Relaxed structures from a DFT study of these cases:
- bulk polar (Pca21) ZrO2; stress-free
- bulk bcc Mo; stress-free
- a shorted capacitor of polar (Pca21) ZrO2 (001) between Mo(110) electrodes; 6 cation planes thick, bcc Mo strained to fit the film, abrupt single-domain model

They can include metastable forms, forms that only their symmetry keeps from distorting, and reference structures, such as a clean host or a free molecule. Many lattices were held, and may come from another functional. Learned potentials proposed many of the starting structures, and made any amorphous part.

A periodic stack of film and electrode (55 Mo, 72 O and 36 Zr atoms), relaxed in r2SCAN+rVV10 with its third lattice vector free:
163
Lattice="5.2694 0 0 0 15.1772 0 0.5358 -1.9681 26.6273" pbc="T T T"
Zr 2.612 2.534 0.004
Zr 5.151 5.024 0.054
O 0.839 1.578 0.6
O 3.424 6.015 0.655
O 3.418 11.079 0.673
O 0.794 11.676 0.738
O 3.517 0.984 0.831
O 0.855 6.619 0.813
O 1.472 3.96 1.101
O 4.094 3.613 1.21
O 4.037 8.614 1.152
O 1.411 9.1 1.168
O 4.039 13.674 1.191
O 1.41 14.163 1.196
Zr 0.181 2.548 2.446
Zr 2.82 -0.125 2.519
Zr 2.786 4.997 2.468
Zr 0.175 7.69 2.499
Zr 2.802 10.061 2.462
Zr 0.176 12.715 2.482
O 1.939 1.574 3.221
O 4.57 5.971 3.165
O 1.94 6.67 3.236
O 4.584 11.027 3.195
O 1.958 11.742 3.215
O 4.582 0.922 3.278
O 3.835 3.611 3.725
O 1.199 3.95 3.687
O 3.855 8.672 3.729
O 1.232 9.056 3.737
O 3.876 13.713 3.77
O 1.237 14.091 3.761
Zr 2.502 2.611 5.018
Zr 5.114 4.976 4.997
Zr 2.473 7.68 5.034
Zr 5.106 10.032 5.028
Zr 2.478 12.716 5.05
Zr 5.137 -0.1 5.051
O 3.328 5.945 5.678
O 0.683 6.701 5.687
O 3.327 11.008 5.712
O 0.681 11.762 5.706
O 3.387 0.931 5.806
O 0.747 1.582 5.798
O 4.076 3.59 6.278
O 1.435 3.984 6.256
O 4.04 8.652 6.288
O 1.402 9.066 6.289
O 4.066 13.727 6.319
O 1.431 14.106 6.322
Zr 2.82 5.004 7.54
Zr 2.82 -0.1 7.578
Zr 0.202 2.625 7.567
Zr 0.181 7.685 7.563
Zr 2.813 10.015 7.574
Zr 0.179 12.71 7.58
O 4.639 5.912 8.144
O 1.992 6.744 8.153
O 4.608 10.983 8.189
O 1.986 11.79 8.177
O 1.965 1.606 8.304
O 4.528 0.989 8.498
O 3.923 3.604 8.824
O 1.288 3.98 8.806
O 3.883 8.625 8.838
O 1.247 9.084 8.841
O 3.887 13.724 8.86
O 1.256 14.127 8.88
Zr 5.119 -0.168 10.148
Zr 2.59 2.618 10.077
Zr 5.102 5.02 10.053
Zr 2.419 7.715 10.108
Zr 5.058 10.024 10.111
Zr 2.43 12.655 10.101
O 3.251 5.919 10.558
O 0.62 6.759 10.571
O 3.219 10.911 10.618
O 0.599 11.794 10.655
O 1.065 1.407 10.838
O 3.813 1.164 11.347
O 1.401 3.901 11.265
O 4.035 3.686 11.443
O 3.931 8.604 11.418
O 1.245 9.113 11.426
O 3.927 13.717 11.372
O 1.357 14.025 11.512
Zr 5.48 2.512 12.395
Zr 2.73 5.085 12.536
Zr 5.384 7.677 12.621
Zr 2.775 -0.173 12.666
Zr 2.776 9.866 12.684
Zr 5.33 12.75 12.681
O 2.032 6.952 12.889
O 4.63 5.831 12.973
O 4.131 11.232 13.091
O 1.734 1.406 13.459
O 1.477 11.382 13.457
O 1.185 3.983 13.725
Mo 2.051 7.316 15.013
Mo 0.729 0.231 15.074
Mo 4.753 5.828 15.053
Mo 3.73 -1.078 15.166
Mo 3.084 1.721 15.175
Mo 4.368 8.59 15.202
Mo 1.448 9.966 15.161
Mo 4.042 11.351 15.197
Mo 1.34 12.752 15.156
Mo 5.314 3.054 15.318
Mo 2.48 4.456 15.334
Mo 2.105 -0.355 17.296
Mo 4.506 0.979 17.312
Mo 1.6 2.352 17.348
Mo 1.082 5.177 17.31
Mo 3.492 6.534 17.308
Mo 0.627 7.867 17.267
Mo 3.004 9.272 17.297
Mo 5.439 10.672 17.289
Mo 2.575 12.046 17.29
Mo 5.001 13.421 17.31
Mo 3.985 3.764 17.352
Mo 3.515 -1.077 19.491
Mo 0.643 0.288 19.492
Mo 3.054 1.681 19.498
Mo 5.443 3.066 19.495
Mo 2.531 4.465 19.527
Mo 4.922 5.834 19.505
Mo 2.071 7.213 19.462
Mo 4.475 8.591 19.47
Mo 1.59 9.946 19.453
Mo 3.994 11.349 19.466
Mo 1.134 12.737 19.46
Mo 3.018 9.256 21.62
Mo 5.457 10.656 21.62
Mo 2.567 12.008 21.622
Mo 2.075 -0.379 21.683
Mo 4.469 0.949 21.704
Mo 1.572 2.332 21.661
Mo 3.963 3.726 21.694
Mo 1.13 5.178 21.704
Mo 3.505 6.533 21.69
Mo 0.614 7.89 21.698
Mo 4.937 13.419 21.664
Mo 5.485 3.053 23.75
Mo 2.651 4.395 23.699
Mo 4.43 8.671 23.745
Mo 3.966 11.238 23.658
Mo 1.214 12.752 23.665
Mo 3.546 -1.178 23.91
Mo 5.738 0.15 23.931
Mo 2.973 1.552 23.853
Mo 4.918 5.717 23.918
Mo 2.07 7.392 23.874
Mo 1.519 9.943 23.867
O 1.896 3.015 25.099
O 4.696 1.73 25.229
O 3.931 7.235 25.229
O 1.189 6.382 25.439
O 1.265 11.518 25.372
O 3.845 12.404 25.411
Zr 5.625 13.088 26.529
Zr 3 5.718 26.573
Zr 5.635 8.079 26.582
Zr 2.981 10.795 26.581
